Relaxed structures from a DFT study of these cases:
- the reaction Hf* + Cl* + Hdmae(g) → Hf(dmae)* + HCl(g) (dmae = 2-dimethylaminoethoxide) at a top Hf atom (originally bonded to 4 O and 3 Cl) on chlorinated monoclinic HfO2(-111), with 9.2 Cl per nm²
- the reaction Hf(dmae)* + 3 Cl* → Hf vacancy + HfCl3(dmae)(g) (dmae = 2-dimethylaminoethoxide) at a top Hf atom (originally bonded to 4 O and 3 Cl) on chlorinated monoclinic HfO2(-111), with 9.2 Cl per nm²
- the reaction Hf* + 4 Cl* → Hf vacancy + HfCl4(g) at a top Hf atom (originally bonded to 4 O and 3 Cl) on chlorinated monoclinic HfO2(-111), with 9.2 Cl per nm²
- the reaction Hf* + 4 Cl* + Hdmae(g) → Hf vacancy + HfCl3(dmae)(g) + HCl(g) (dmae = 2-dimethylaminoethoxide) at a top Hf atom (originally bonded to 4 O and 3 Cl) on chlorinated monoclinic HfO2(-111), with 9.2 Cl per nm²
- a top Hf atom (originally bonded to 4 O and 3 Cl) carrying 1 dmae (the surface has 1 Cl fewer; dmae = 2-dimethylaminoethoxide) on chlorinated monoclinic HfO2(-111), with 9.2 Cl per nm²

They can include metastable forms and reference structures, such as a clean host or a free molecule. Learned potentials proposed many of the starting structures, and made any amorphous part.

A slab (C4Cl23H10Hf36NO61), relaxed in r2SCAN+rVV10 with the first 42 atoms held:
135
Lattice="11.8704 0 0 -4.9449 11.0328 0 0 0 30" pbc="T T F"
Cl 4.511 2.11 6
Cl -1.092 5.788 6.001
Cl 5.171 9.465 6
Cl -0.351 2.509 6.469
Cl 5.913 6.187 6.468
Cl 0.31 9.863 6.469
Cl 7.944 3.608 6.684
Cl 2.34 7.286 6.684
Cl -3.265 10.963 6.684
Cl 7.888 0.628 6.99
Cl 2.283 4.305 6.99
Cl -3.322 7.982 6.99
O 10.39 0.469 8.192
Hf 9.594 2.335 8.177
O 4.785 4.146 8.191
Hf 3.989 6.012 8.177
O -0.821 7.824 8.192
Hf -1.616 9.69 8.177
Hf 3.752 2.41 8.281
Hf -1.853 6.087 8.281
Hf 4.413 9.765 8.281
O 4.139 0.48 8.472
O -1.466 4.158 8.473
O 4.799 7.835 8.473
Hf 6.124 0.074 8.667
Hf 0.519 3.752 8.666
Hf 6.784 7.429 8.666
O 1.78 2.051 8.759
O 8.045 5.729 8.76
O 2.44 9.406 8.759
Hf 0.452 0.42 8.874
Hf 6.717 4.098 8.874
Hf 1.112 7.775 8.874
O 5.896 2.092 9.122
O 0.29 5.77 9.121
O 6.556 9.447 9.121
O -0.585 2.196 9.509
O 5.681 5.873 9.509
O 0.076 9.551 9.509
O 8.383 2.891 9.671
O 2.777 6.569 9.671
O -2.828 10.246 9.671
O 3.765 2.903 10.355
O -1.87 6.587 10.393
O 4.439 10.288 10.416
O 6.632 0.181 10.74
O 0.99 3.857 10.732
O 7.281 7.548 10.765
O 0.233 0.286 11
O 6.496 3.969 10.963
O 0.893 7.653 10.995
Hf 5.477 2.004 11.235
Hf -0.201 5.707 11.279
Hf 6.1 9.393 11.312
O 4.849 7.766 11.422
O 4.218 0.419 11.521
O -1.413 4.076 11.541
Hf 5.967 5.975 11.536
Hf 0.408 9.654 11.638
Hf -0.272 2.304 11.672
Hf 8.525 3.436 11.71
Hf 2.914 7.181 11.709
Hf -2.679 10.838 11.678
O 4.048 5.38 11.805
O -1.547 9.062 11.797
O 9.675 1.674 11.854
Hf 2.784 3.767 11.9
Hf 8.411 0.072 12.001
Hf -2.762 7.457 12
O 1.78 1.835 12.287
O 7.962 5.484 12.325
O 2.477 9.195 12.293
O 7.241 1.937 12.479
O 1.574 5.571 12.464
O -3.958 9.296 12.556
O 4.541 2.948 12.77
O -1.1 6.561 12.89
O 5.176 10.188 12.955
O 0.518 9.99 13.634
O -0.206 2.638 13.718
O 3.043 7.216 13.766
O -2.37 10.983 13.795
O 8.842 3.545 13.871
O 2.522 3.727 14.018
Cl 5.763 6.68 13.974
O 8.037 0.01 14.149
O -3.223 7.335 14.106
Hf 1.491 1.668 14.435
Hf 7.857 5.344 14.374
Hf 2.228 8.987 14.446
Hf 1.878 5.683 14.523
O 5.629 1.405 14.663
Hf 7.581 2.005 14.73
Hf 4.535 3.154 14.726
O 6.469 3.902 14.744
Hf -3.429 9.344 14.658
O -4.751 11.029 14.761
O 0.908 7.487 14.948
O -1.479 8.943 14.898
O 0.048 5.093 15.008
Hf 5.089 10.767 14.993
Hf -1.099 6.942 15.079
Hf -0.655 10.904 15.085
O 9.607 1.635 15.345
O 3.33 1.717 15.408
Hf -1.323 3.57 15.361
O 9.463 5.336 15.478
O 3.985 9.043 15.609
Cl 3.716 5.132 16.233
Cl 7.003 8.198 16.385
Cl 0.794 2.636 16.581
Cl 1.088 10.075 16.609
Cl -2.557 10.521 16.889
Cl 7.113 2.22 17.108
O 5.291 10.488 17.124
Cl -1.105 7.224 17.447
Hf 4.599 8.56 17.523
Cl 10.03 3.679 17.724
H 0.008 0.432 17.928
Cl 2.483 7.688 18.083
C 10.828 0.255 18.158
H 10.309 1.215 18.189
H 8.261 0.244 18.438
Cl 5.659 6.807 18.751
C 5.757 10.507 19.449
C 3.324 10.757 19.392
H 6.54 9.745 19.525
N 4.451 9.792 19.471
H 2.39 10.209 19.504
H 8.363 0.463 20.193
H 10.784 0.138 20.317
H 3.435 8.416 20.698
C 4.326 9.039 20.741
H 5.198 8.407 20.881
H 4.241 9.749 21.569
